Relaxed structures from a DFT study of interstitial H near the interface of amorphous Al2O3 on amorphous InGaZnO4

They can include metastable forms and reference structures, such as a clean host or a free molecule. Learned potentials proposed many of the starting structures, and made any amorphous part.

A periodic cell (Al52Ga20HIn20O158Zn20, charge +1), relaxed in r2SCAN:
271
Lattice="11 0 0 0 11 0 0 0 25.6374" pbc="T T T"
O 7.572 9.484 0.219
O 0.279 9.918 0.245
Ga 8.304 3.76 0.316
In 2.577 3.947 0.499
Zn 6.961 0.26 0.688
Zn 3.554 0.538 0.681
O 5.706 7.193 0.675
In 9.407 9.088 1.046
Ga 5.692 5.303 1.079
O 8.969 5.332 1.115
In 3.574 7.511 1.084
O 1.388 7.721 1.149
O 5.842 3.23 1.176
In 10.948 6.146 1.186
O 3.838 5.383 1.331
O 9.085 2.664 1.609
Zn 10.988 2.895 1.639
O 3.331 9.818 1.606
O 0.412 0.971 1.744
O 3.082 2.2 1.651
Zn 1.454 9.644 1.852
O 0.926 4.468 2.2
O 5.815 0.286 2.357
O 8.772 10.62 2.436
O 9.623 7.558 2.547
Ga 5.772 2.121 2.572
O 6.377 5.554 2.876
Zn 8.434 5.824 2.966
Ga 10.344 0.312 3.069
O 4.265 7.696 3.101
Ga 2.819 2.025 3.443
Zn 8.828 2.893 3.498
O 0.374 9.739 3.506
In 4.244 9.878 3.5
O 1.005 6.712 3.732
O 7.136 2.104 3.825
O 4.572 2.688 3.895
Zn 4.949 4.7 3.96
Ga 1.31 4.869 3.992
Ga 10.704 7.997 3.989
In 7.338 10.916 4.096
O 2.892 0.368 4.183
O 9.336 4.551 4.277
Zn 2.83 7.123 4.266
In 6.002 7.318 4.289
O 1.623 3.003 4.396
O 10.087 1.478 4.473
O 5.992 9.384 4.478
O 3.175 5.195 4.584
O 7.901 6.886 4.996
Zn 1.571 10.212 5.042
O 2.907 8.834 5.135
O 8.734 10.036 5.423
Ga 5.699 2.428 5.491
O 6.132 4.244 5.537
Zn 0.102 2.952 5.677
O 10.624 8.129 5.8
O 6.567 0.894 5.928
O 0.823 4.896 5.925
In 8.238 4.981 5.967
O 5.035 6.83 6.131
In 9.714 0.539 6.415
In 2.771 4.045 6.395
O 4.129 2.335 6.601
In 8.618 8.225 6.567
Zn 0.235 6.517 6.744
O 0.767 10.752 6.738
In 3.829 8.281 6.929
Zn 2.719 0.93 7.096
O 9.717 2.605 7.051
O 1.476 2.517 7.214
Zn 5.614 5.373 7.348
O 4.094 10.391 7.31
O 9.351 6.291 7.4
O 1.7 7.661 7.618
In 6.295 10.812 7.636
O 7.393 4.393 7.797
O 7.008 8.818 7.778
Ga 0.771 9.269 7.865
O 8.408 0.394 8.085
O 3.964 4.508 8.066
In 8.055 2.519 8.512
Ga 4.386 2.693 8.557
O 10.086 9.027 8.642
O 6.047 1.842 8.653
In 0.199 3.042 8.805
Zn 8.478 5.486 9.036
O 4.127 8.31 9.041
O 3.284 1.159 9.13
O 5.905 6.111 9.239
Ga 3.813 10.21 9.222
O 1.885 9.78 9.336
Zn 2.212 7.586 9.581
In 6.251 8.148 9.611
O 9.373 3.759 9.682
O 10.829 1.219 9.815
O 5.649 10.346 9.792
In 9.329 10.801 9.876
Zn 1.578 0.526 10.12
O 1.619 3.844 10.09
O 8.284 7.057 10.219
Ga 9.967 7.86 10.161
Ga 4.646 5.269 10.272
O 4.526 3.401 10.374
O 0.467 6.884 10.384
Zn 6.084 1.199 10.539
O 8.037 1.361 10.575
O 3.176 6.389 10.76
Ga 2.894 2.97 11.2
O 9.76 9.341 11.306
In 1.235 5.325 11.629
O 2.203 1.361 11.711
In 9.345 2.514 11.664
O 3.411 9.336 11.813
Zn 7.384 6.441 11.946
O 5.421 5.889 11.969
Ga 4.232 7.482 11.964
O 5.927 8.433 11.981
O 5.237 1.191 12.235
O 10.675 3.89 12.329
H 9.23 4.803 12.348
O 8.242 4.726 12.417
Zn 5.017 10.297 12.4
O 2.849 4.198 12.542
O 10.233 0.961 12.827
Ga 1.05 1.194 13.111
Ga 9.83 8.96 13.117
O 8.328 7.769 13.234
Ga 2.341 9.093 13.337
Zn 4.376 4.863 13.428
O 0.579 8.282 13.421
O 3.287 7.338 13.508
Ga 6.012 2.018 13.641
O 7.891 2.204 13.647
O 0.694 5.615 13.674
Ga 6.731 8.459 13.813
O 5.97 3.835 13.893
O 1.628 10.715 13.966
Al 0.075 4.033 14.123
Al 7.797 4.074 14.066
O 6.276 10.21 14.066
O 1.018 2.547 14.294
O 9.518 9.922 14.633
Al 0.698 7.003 14.667
In 9.351 1.048 14.809
O 9.44 3.843 14.873
O 7.486 5.594 15.036
O 3.209 9.224 15.109
O 5.769 7.619 15.241
O 5.376 1.484 15.342
O 4.173 5.689 15.324
Al 3.702 7.504 15.331
O 10.246 7.227 15.621
Al 2.045 10.41 15.712
Al 6.2 10.945 15.675
O 3.103 3.411 15.818
Al 5.862 5.719 15.846
O 2.027 6.796 15.764
Al 1.435 2.53 16.066
O 0.691 4.275 16.059
Al 2.485 5.059 16.08
Al 8.677 6.49 16.055
Al 9.878 8.965 16.102
O 7.843 0.337 16.213
O 2.281 1.014 16.303
O 10.561 1.887 16.442
Al 4.626 2.766 16.402
O 8.221 8.242 16.37
O 0.527 9.647 16.376
Al 9.826 3.574 16.688
O 5.785 4.103 16.741
O 5.565 9.762 16.804
Al 6.551 8.23 16.955
O 8.097 2.811 17.249
O 8.945 5.149 17.208
O 4.006 7.658 17.307
O 6.67 6.396 17.383
Al 7.298 4.327 17.634
O 2.763 10.163 17.665
Al 7.921 1.155 17.784
O 4.331 1.941 17.916
O 2.547 5.211 17.854
Al 4.225 9.308 17.857
Al 2.662 1.073 18.143
O 1.56 2.592 18.055
Al 1.015 9.585 18.095
Al 2.763 6.877 18.34
O 10.339 3.512 18.502
O 10.205 9.097 18.539
O 1.405 7.954 18.577
O 6.51 0.538 18.651
O 9.356 0.808 18.747
Al 10.916 1.794 18.663
Al 1.182 4.313 18.651
O 6.774 8.51 18.728
O 0.909 0.213 18.829
O 0.137 5.751 18.882
Al 9.477 5.053 19.223
Al 7.226 6.792 19.166
O 7.484 4.746 19.342
O 8.965 6.841 19.342
Al 10.72 7.439 19.28
Al 5.143 1.522 19.472
O 4.569 9.351 19.639
Al 9.492 10.296 19.657
Al 6.4 9.974 19.808
O 3.365 0.898 19.876
O 3.479 6.741 19.956
O 1.892 4.251 20.354
O 5.968 6.397 20.362
O 0.468 1.921 20.453
O 6.006 2.809 20.459
O 8.011 10.188 20.524
Al 0.993 0.203 20.726
Al 6.167 4.63 20.799
Al 4.859 7.768 20.756
O 5.584 0.36 20.883
O 9.793 4.711 20.95
O 2.091 9.769 20.853
O 0.129 7.482 21.007
Al 3.779 10.489 20.951
Al 2.966 5.481 21.072
O 10.467 10.363 21.079
Al 1.31 3.008 21.49
O 6.215 8.789 21.466
O 4.394 4.578 21.644
Al 6.61 1.665 21.829
Al 0.074 5.79 21.827
Al 1.682 8.18 21.782
O 3.626 8.244 22.019
O 1.842 6.285 22.171
Al 7.604 9.624 22.151
O 8.278 2.346 22.258
O 7.203 4.861 22.31
Al 8.886 4.2 22.397
O 1.01 0.476 22.539
O 2.706 2.459 22.503
O 0.452 3.984 22.652
O 3.881 10.941 22.764
Al 4.153 3.376 22.924
Al 10.62 10.245 22.876
O 6.994 0.108 23.02
O 9.074 9.083 22.999
O 5.622 2.407 23.135
O 9.796 5.945 23.097
Al 2.481 0.859 23.314
O 0.779 8.864 23.282
O 5.034 6.438 23.623
Al 4.149 7.905 23.648
Al 6.591 5.761 23.718
Al 9.286 7.466 23.771
Al 5.358 10.829 23.756
Al 8.713 1.729 23.881
O 10.009 0.538 24.192
O 9.322 3.55 24.216
O 7.587 7.169 24.203
Al 0.107 3.946 24.344
O 5.36 9.123 24.26
O 4.064 3.481 24.692
O 2.83 8.044 24.779
O 2.154 0.536 24.973
Al 5.719 2.647 25.027
Al 1.048 8.396 25.022
O 6.704 4.613 25.108
O 5.203 0.814 25.241
O 7.509 1.958 25.189
O 0.997 5.159 25.235
O 10.273 7.664 25.238
Al 6.558 8.221 25.21
O 0.597 2.584 25.353
Al 0.449 0.749 25.506

A periodic cell (Al52Ga20HIn20O158Zn20, charge -1), relaxed in r2SCAN:
271
Lattice="11 0 0 0 11 0 0 0 25.6374" pbc="T T T"
Ga 8.274 3.734 0.312
O 7.584 9.48 0.25
O 0.284 9.91 0.259
In 2.567 3.936 0.499
Zn 6.867 0.237 0.614
O 5.713 7.166 0.645
Zn 3.616 0.506 0.707
Ga 5.692 5.284 1.099
O 8.967 5.317 1.054
In 3.583 7.503 1.091
O 1.39 7.696 1.124
In 9.418 9.082 1.113
O 5.882 3.224 1.18
In 10.949 6.127 1.158
O 3.836 5.38 1.312
O 3.089 2.198 1.612
O 9.05 2.648 1.604
O 3.359 9.732 1.557
Zn 10.953 2.87 1.659
O 0.411 0.958 1.753
Zn 1.493 9.615 1.85
O 5.607 0.307 2.135
O 0.906 4.448 2.182
O 9.69 7.488 2.55
Ga 5.804 2.067 2.562
O 8.863 10.494 2.625
O 6.416 5.543 2.877
Zn 8.461 5.756 2.921
Ga 10.441 0.277 3.148
O 4.384 7.686 3.094
Ga 2.884 1.993 3.408
In 4.395 9.876 3.419
Zn 8.82 2.8 3.523
O 0.466 9.685 3.518
O 1.147 6.698 3.707
O 7.148 1.916 3.818
O 4.625 2.652 3.886
Zn 5.034 4.671 4.033
Ga 1.355 4.837 3.963
Ga 10.799 7.924 3.982
O 2.958 0.303 4.056
O 9.278 4.508 4.228
O 1.669 2.949 4.347
Zn 2.965 7.099 4.313
In 6.126 7.346 4.294
O 6.193 9.429 4.357
In 7.639 10.909 4.427
O 10.062 1.468 4.467
O 3.224 5.151 4.557
Zn 1.719 10.131 5.007
O 7.99 6.931 5.063
O 3.126 8.829 5.136
Ga 5.724 2.328 5.521
O 6.21 4.128 5.531
Zn 0.076 2.767 5.625
O 0.795 4.792 5.837
O 10.733 8.051 5.776
O 8.931 10.115 5.854
In 8.257 4.989 5.952
O 6.673 0.883 6.099
O 5.153 6.755 6.108
In 2.751 3.919 6.298
O 4.11 2.212 6.535
Zn 0.34 6.431 6.705
In 8.766 8.193 6.745
O 1.018 10.647 6.744
In 4.051 8.264 6.948
In 9.964 0.371 7.136
Zn 2.748 0.822 7.114
O 1.446 2.436 7.144
O 9.7 2.501 7.118
Zn 5.62 5.33 7.438
O 9.466 6.198 7.369
O 4.241 10.339 7.395
O 1.92 7.538 7.486
O 7.427 4.434 7.798
Ga 0.95 9.099 7.801
In 6.39 10.781 7.838
O 3.935 4.433 7.931
O 7.006 8.736 7.865
O 10.223 8.919 8.438
O 8.362 0.349 8.531
In 8.015 2.546 8.54
Ga 4.332 2.681 8.504
O 6.009 1.89 8.643
In 0.21 3.04 8.752
Zn 8.556 5.51 9.014
O 3.269 1.15 9.091
O 4.268 8.24 9.085
O 10.863 0.972 9.274
O 1.989 9.669 9.299
Ga 3.874 10.124 9.293
O 5.894 5.972 9.354
Zn 2.368 7.422 9.454
O 9.427 3.807 9.652
In 6.36 7.992 9.745
Zn 1.571 0.442 9.958
O 1.609 3.868 9.998
O 5.607 10.442 9.985
O 0.576 6.865 10.111
O 8.381 7.118 10.115
Ga 10.091 7.921 10.067
O 4.481 3.344 10.369
In 9.312 0.212 10.497
Ga 4.73 5.201 10.528
Zn 5.923 1.448 10.581
O 7.876 1.743 10.711
O 3.157 6.318 10.794
Ga 2.796 2.951 11.137
O 9.831 9.373 11.264
O 2.029 1.343 11.566
In 1.175 5.37 11.575
In 9.104 3.055 11.725
O 3.391 9.331 11.791
O 5.875 8.399 11.948
H 10.17 6.776 11.996
Ga 4.17 7.435 12.014
Zn 8.619 6.35 12.073
O 5.235 5.85 12.192
Zn 5.08 10.292 12.202
O 5.133 1.22 12.3
O 10.87 3.803 12.301
O 7.974 4.633 12.427
O 10.068 1.054 12.469
O 2.746 4.099 12.534
Ga 0.877 1.232 12.961
Ga 9.857 8.895 13.064
O 8.314 7.851 13.342
Ga 2.334 9.165 13.31
O 0.604 8.314 13.447
Zn 4.229 4.774 13.492
O 3.202 7.41 13.558
Ga 5.917 2.001 13.713
O 0.812 5.58 13.726
Ga 6.62 8.388 13.729
O 7.789 2.212 13.773
O 1.518 10.779 13.886
O 6.247 10.168 14.039
O 5.822 3.792 14.096
Al 0.056 4.037 14.085
Al 7.668 4.105 14.081
O 0.796 2.425 14.321
O 9.558 10.012 14.519
Al 0.713 7.01 14.647
In 9.293 1.101 14.77
O 9.399 3.895 14.838
O 7.419 5.605 15.071
O 3.113 9.285 15.137
O 5.702 7.614 15.244
O 5.311 1.432 15.407
O 4.074 5.708 15.354
Al 3.626 7.544 15.353
O 10.206 7.253 15.532
Al 1.906 10.457 15.635
Al 6.177 10.904 15.641
O 3.029 3.397 15.787
Al 5.777 5.727 15.841
O 1.96 6.83 15.843
Al 8.653 6.509 16.014
Al 9.821 9.001 15.967
Al 1.353 2.516 16.063
O 0.639 4.257 16.059
Al 2.42 5.063 16.072
O 7.821 0.312 16.204
O 2.196 1.007 16.313
Al 4.573 2.777 16.395
O 8.202 8.263 16.358
O 0.435 9.683 16.384
O 10.473 1.895 16.473
Al 9.777 3.604 16.663
O 5.695 4.135 16.803
O 5.53 9.758 16.801
Al 6.52 8.235 16.938
O 8.035 2.843 17.221
O 8.916 5.186 17.197
O 3.957 7.682 17.306
O 6.623 6.413 17.391
Al 7.25 4.37 17.617
O 2.707 10.188 17.728
Al 7.876 1.176 17.753
Al 4.172 9.333 17.841
O 4.256 1.962 17.921
O 2.5 5.204 17.852
Al 2.602 1.073 18.146
O 1.5 2.597 18.056
Al 0.957 9.601 18.101
Al 2.704 6.884 18.308
O 10.287 3.536 18.498
O 6.464 0.561 18.633
O 1.357 7.963 18.571
O 10.19 9.12 18.628
Al 10.854 1.815 18.658
Al 1.135 4.318 18.651
O 6.751 8.53 18.719
O 0.839 0.233 18.843
O 9.289 0.845 18.762
O 0.105 5.767 18.901
Al 9.44 5.07 19.224
Al 7.196 6.816 19.156
O 7.462 4.762 19.334
Al 10.684 7.462 19.299
O 8.931 6.854 19.359
Al 5.097 1.543 19.457
O 4.54 9.367 19.63
Al 9.463 10.339 19.676
Al 6.367 9.998 19.785
O 3.31 0.92 19.891
O 3.441 6.755 19.929
O 1.867 4.253 20.348
O 5.982 2.824 20.435
O 5.937 6.411 20.35
O 0.426 1.943 20.461
O 7.972 10.205 20.517
Al 0.957 0.225 20.733
Al 4.825 7.782 20.735
Al 6.147 4.644 20.782
O 2.045 9.774 20.85
O 5.548 0.38 20.867
Al 3.734 10.497 20.932
O 9.769 4.718 20.951
Al 2.94 5.493 21.046
O 0.098 7.49 21.026
O 10.418 10.418 21.114
Al 1.297 3.012 21.49
O 6.183 8.798 21.461
O 4.368 4.589 21.617
Al 6.589 1.679 21.805
Al 0.052 5.792 21.829
Al 1.656 8.187 21.784
O 3.601 8.247 22.009
Al 7.583 9.622 22.135
O 8.263 2.344 22.24
O 1.823 6.287 22.159
O 7.187 4.87 22.293
Al 8.865 4.198 22.393
O 1.005 0.491 22.549
O 2.694 2.47 22.509
O 0.437 3.987 22.649
O 3.851 10.931 22.74
Al 4.14 3.4 22.913
Al 10.602 10.259 22.893
O 6.973 0.11 22.993
O 9.049 9.083 22.995
O 5.618 2.45 23.101
O 9.781 5.95 23.103
Al 2.476 0.867 23.329
O 0.761 8.873 23.287
O 5.022 6.433 23.584
Al 4.142 7.901 23.636
Al 6.577 5.762 23.711
Al 5.336 10.815 23.705
Al 9.274 7.473 23.777
Al 8.705 1.724 23.864
O 9.996 0.53 24.195
O 9.308 3.537 24.196
O 7.575 7.169 24.196
Al 0.092 3.926 24.342
O 5.364 9.12 24.254
O 4.06 3.501 24.68
O 2.825 8.032 24.761
O 2.169 0.533 24.99
Al 5.713 2.667 25
Al 1.045 8.394 25.024
O 5.174 0.838 25.143
O 6.684 4.595 25.081
O 7.492 1.946 25.159
O 0.996 5.141 25.213
O 10.257 7.676 25.243
Al 6.566 8.224 25.215
O 0.573 2.568 25.354
Al 0.463 0.737 25.529

A periodic cell (Al52Ga20HIn20O158Zn20, charge -1), relaxed in r2SCAN:
271
Lattice="11 0 0 0 11 0 0 0 25.6374" pbc="T T T"
O 7.571 9.474 0.237
O 0.271 9.9 0.228
Ga 8.275 3.732 0.283
In 2.563 3.941 0.482
Zn 6.848 0.236 0.572
Zn 3.579 0.515 0.664
O 5.711 7.178 0.653
O 8.963 5.312 1.047
Ga 5.688 5.292 1.081
In 10.943 6.12 1.13
In 3.581 7.512 1.067
O 1.383 7.691 1.101
In 9.406 9.074 1.094
O 5.852 3.224 1.163
O 3.83 5.387 1.303
O 3.35 9.751 1.545
O 3.073 2.193 1.605
O 9.04 2.652 1.596
Zn 10.95 2.866 1.618
O 0.397 0.95 1.724
Zn 1.479 9.612 1.816
O 5.646 0.3 2.143
O 0.905 4.443 2.17
Ga 5.823 2.068 2.543
O 9.688 7.485 2.547
O 8.876 10.485 2.625
O 6.419 5.553 2.87
Zn 8.464 5.747 2.911
Ga 10.453 0.277 3.139
O 4.38 7.709 3.089
Ga 2.898 1.986 3.402
In 4.401 9.888 3.397
Zn 8.844 2.805 3.517
O 0.481 9.684 3.511
O 1.154 6.695 3.696
O 7.162 1.935 3.813
O 4.641 2.651 3.876
Ga 1.376 4.839 3.945
Zn 5.057 4.666 4.014
Ga 10.809 7.924 3.969
O 2.973 0.302 4.083
O 9.291 4.513 4.236
O 1.696 2.959 4.347
Zn 2.97 7.103 4.295
In 6.116 7.35 4.31
O 6.185 9.43 4.363
In 7.639 10.9 4.391
O 10.094 1.465 4.475
O 3.25 5.156 4.542
Zn 1.714 10.123 5.017
O 7.979 6.929 5.094
O 3.09 8.801 5.176
Ga 5.762 2.336 5.496
O 6.231 4.143 5.538
Zn 0.107 2.804 5.614
O 0.835 4.811 5.84
O 10.746 8.048 5.77
O 8.939 10.12 5.839
In 8.287 4.989 5.972
O 6.696 0.881 6.07
O 5.138 6.782 6.129
In 2.798 3.936 6.287
O 4.156 2.225 6.538
Zn 0.362 6.445 6.715
In 8.792 8.199 6.735
O 1.013 10.643 6.762
In 3.986 8.247 6.988
In 9.973 0.429 7.067
Zn 2.78 0.834 7.113
O 1.498 2.45 7.139
O 9.735 2.553 7.106
Zn 5.659 5.357 7.419
O 9.488 6.215 7.398
O 4.242 10.347 7.392
O 1.863 7.538 7.625
O 7.455 4.451 7.83
In 6.434 10.792 7.805
O 3.98 4.447 7.934
O 7.061 8.753 7.863
Ga 0.928 9.137 7.871
O 8.417 0.363 8.511
Ga 4.408 2.686 8.485
O 10.221 8.871 8.53
O 6.064 1.867 8.637
In 8.068 2.57 8.565
In 0.28 3.057 8.75
Zn 8.586 5.549 9.047
O 3.317 1.17 9.119
O 4.248 8.269 9.11
O 10.92 0.985 9.236
O 5.951 6.059 9.329
O 1.998 9.703 9.347
Ga 3.903 10.167 9.287
O 9.518 3.856 9.645
Zn 2.309 7.538 9.624
In 6.355 8.104 9.726
O 5.681 10.399 9.939
Zn 1.599 0.484 10.008
O 1.618 3.854 10.092
Ga 10.062 7.96 10.182
O 4.569 3.385 10.327
O 8.392 7.077 10.285
In 9.375 0.251 10.491
Ga 4.772 5.237 10.454
O 0.568 6.979 10.513
Zn 6.039 1.399 10.585
O 7.953 1.818 10.675
O 3.244 6.345 10.821
Ga 2.912 2.923 11.107
O 9.809 9.405 11.382
O 2.096 1.367 11.612
In 9.245 3.154 11.699
In 1.367 5.37 11.746
O 3.397 9.301 11.801
Ga 4.264 7.485 12.028
O 5.955 8.438 12.001
O 5.446 5.907 12.106
Zn 7.585 6.334 12.072
O 5.075 1.19 12.215
O 10.16 1.228 12.296
Zn 5.055 10.276 12.292
O 7.935 4.53 12.446
O 2.919 4.103 12.481
O 10.771 4.263 12.487
Ga 0.903 1.275 12.985
Ga 9.846 8.93 13.207
O 8.344 7.763 13.303
Ga 2.26 9.057 13.287
Zn 4.331 4.839 13.476
O 3.236 7.367 13.522
O 0.522 8.103 13.479
Ga 5.842 1.923 13.676
O 7.689 2.059 13.711
O 1.401 10.7 13.792
Ga 6.737 8.466 13.864
O 5.779 3.714 14.046
Al 7.615 3.963 14.09
O 6.266 10.222 14.056
O 1.3 5.406 14.195
O 0.697 2.474 14.323
Al 10.935 4.182 14.282
H 9.887 5.78 14.475
O 9.525 10.043 14.629
In 9.243 1.176 14.858
O 9.274 3.525 14.896
Al 0.629 6.934 14.856
O 7.378 5.532 15.025
O 3.114 9.32 15.034
O 5.681 7.62 15.204
O 4.081 5.726 15.291
Al 3.657 7.587 15.336
O 5.239 1.416 15.389
Al 1.898 10.49 15.54
O 2.954 3.412 15.733
Al 6.17 10.941 15.678
Al 5.77 5.729 15.838
Al 8.829 6.432 15.763
Al 2.37 5.109 15.855
O 2.013 6.979 15.962
O 10.348 7.418 15.958
Al 1.301 2.512 16.075
O 2.218 1.024 16.238
O 0.449 4.19 16.186
O 8.12 8.209 16.166
Al 9.788 9.086 16.247
O 7.801 0.324 16.265
O 0.473 9.806 16.347
Al 4.505 2.799 16.351
O 10.472 1.816 16.59
Al 9.709 3.528 16.739
O 5.669 4.118 16.745
O 5.538 9.747 16.775
Al 6.513 8.194 16.909
O 8.874 5.166 17.119
O 7.98 2.836 17.294
O 3.997 7.716 17.268
O 6.529 6.387 17.398
Al 7.213 4.408 17.576
O 2.457 5.194 17.703
O 2.75 10.225 17.71
Al 7.835 1.18 17.815
Al 4.198 9.347 17.835
O 4.245 1.987 17.894
O 1.492 2.569 18.036
Al 1.01 9.643 18.02
Al 2.616 1.088 18.105
Al 2.633 6.894 18.119
O 10.07 9.145 18.38
O 10.249 3.515 18.535
Al 1.108 4.323 18.523
O 1.316 8.01 18.526
O 6.412 0.539 18.638
Al 10.833 1.79 18.629
O 6.754 8.529 18.685
O 0.816 0.204 18.831
O 9.251 0.844 18.802
O 0.082 5.769 18.822
Al 7.169 6.801 19.12
Al 9.418 5.077 19.173
Al 10.653 7.461 19.174
O 7.433 4.787 19.305
O 8.911 6.865 19.297
Al 5.072 1.556 19.441
O 4.537 9.376 19.618
Al 9.442 10.3 19.616
O 3.391 6.765 19.801
Al 6.352 9.982 19.779
O 3.308 0.934 19.863
O 1.838 4.245 20.252
O 5.908 6.42 20.333
O 0.411 1.91 20.445
O 5.963 2.834 20.416
O 7.965 10.177 20.496
Al 0.939 0.199 20.702
Al 4.774 7.773 20.669
Al 6.122 4.656 20.752
O 2.062 9.776 20.831
O 5.532 0.392 20.87
O 9.73 4.749 20.91
Al 2.902 5.501 20.926
O 0.061 7.515 20.922
Al 3.734 10.521 20.906
O 10.424 10.329 21.043
Al 1.276 3.03 21.417
O 6.146 8.802 21.44
O 4.323 4.606 21.573
Al 0.007 5.822 21.745
Al 1.632 8.171 21.708
Al 6.565 1.693 21.785
O 3.574 8.181 21.973
O 1.776 6.277 22.058
Al 7.554 9.615 22.115
O 8.243 2.348 22.217
O 7.168 4.87 22.272
Al 8.855 4.201 22.356
O 0.968 0.444 22.525
O 2.659 2.468 22.469
O 0.398 3.974 22.595
O 3.825 10.923 22.723
Al 10.579 10.222 22.843
Al 4.101 3.414 22.875
O 6.96 0.111 22.983
O 9.024 9.079 22.975
O 5.588 2.464 23.079
O 9.776 5.962 23.064
O 0.729 8.826 23.245
Al 2.438 0.863 23.286
O 5.007 6.416 23.621
Al 4.126 7.884 23.601
Al 6.567 5.755 23.693
Al 5.315 10.81 23.679
Al 8.684 1.717 23.835
Al 9.263 7.471 23.755
O 9.97 0.517 24.166
O 9.292 3.541 24.174
O 7.565 7.162 24.183
O 5.347 9.113 24.229
Al 0.085 3.92 24.293
O 4.032 3.5 24.653
O 2.816 8.037 24.739
O 2.143 0.537 24.954
Al 5.69 2.673 24.974
Al 1.032 8.383 24.987
O 5.157 0.834 25.126
O 7.476 1.951 25.14
O 6.677 4.595 25.074
O 0.987 5.128 25.187
O 10.241 7.666 25.23
Al 6.55 8.22 25.193
O 0.545 2.562 25.323
Al 0.432 0.73 25.486
